Relaxed structures: Pm-3m FeCo(110) on Fd-3m MgAl2O4(110)

4 cells of FeCo(110) on 1 of MgAl2O4(110), with [001] along [1-10]; the film is strained by +0.8% and +0.8% in the plane and −0.9% along its normal. The learned potential PET-MAD placed the film on the substrate, for up to three pairs of terminations. DFT then relaxed up to 6 Å on each side of the interface, with the rest of the substrate held and the rest of the film rigid, and the same atoms of each slab alone.

The strained slab of Pm-3m FeCo(110) alone (24 Co and 24 Fe atoms), relaxed in r2SCAN+rVV10:
48
Lattice="5.7005 0 0 0 8.0617 0 0 0 23.04" pbc="T T F"
Fe 2.847 0.973 6.549
Fe 5.697 0.973 6.549
Fe 2.847 5.004 6.549
Fe 5.697 5.004 6.549
Co 1.422 2.989 6.628
Co 4.272 2.989 6.628
Co 1.422 7.02 6.628
Co 4.272 7.02 6.628
Co 1.422 0.974 8.542
Co 4.272 0.974 8.542
Fe 2.847 2.99 8.519
Fe 5.697 2.99 8.519
Co 1.422 5.005 8.542
Co 4.272 5.005 8.542
Fe 2.847 7.021 8.519
Fe 5.697 7.021 8.519
Fe 2.847 0.972 10.528
Fe 5.697 0.972 10.528
Co 1.422 2.988 10.532
Co 4.272 2.988 10.532
Fe 2.847 5.003 10.528
Fe 5.697 5.003 10.528
Co 1.422 7.019 10.532
Co 4.272 7.019 10.532
Co 1.422 0.973 12.511
Co 4.272 0.973 12.511
Fe 2.847 2.988 12.511
Fe 5.697 2.988 12.511
Co 1.422 5.004 12.511
Co 4.272 5.004 12.511
Fe 2.847 7.019 12.511
Fe 5.697 7.019 12.511
Fe 2.847 0.973 14.493
Fe 5.697 0.973 14.493
Co 1.422 2.988 14.493
Co 4.272 2.988 14.493
Fe 2.847 5.004 14.493
Fe 5.697 5.004 14.493
Co 1.422 7.019 14.493
Co 4.272 7.019 14.493
Co 1.422 0.973 16.476
Co 4.272 0.973 16.476
Fe 2.847 2.988 16.476
Fe 5.697 2.988 16.476
Co 1.422 5.004 16.476
Co 4.272 5.004 16.476
Fe 2.847 7.019 16.476
Fe 5.697 7.019 16.476
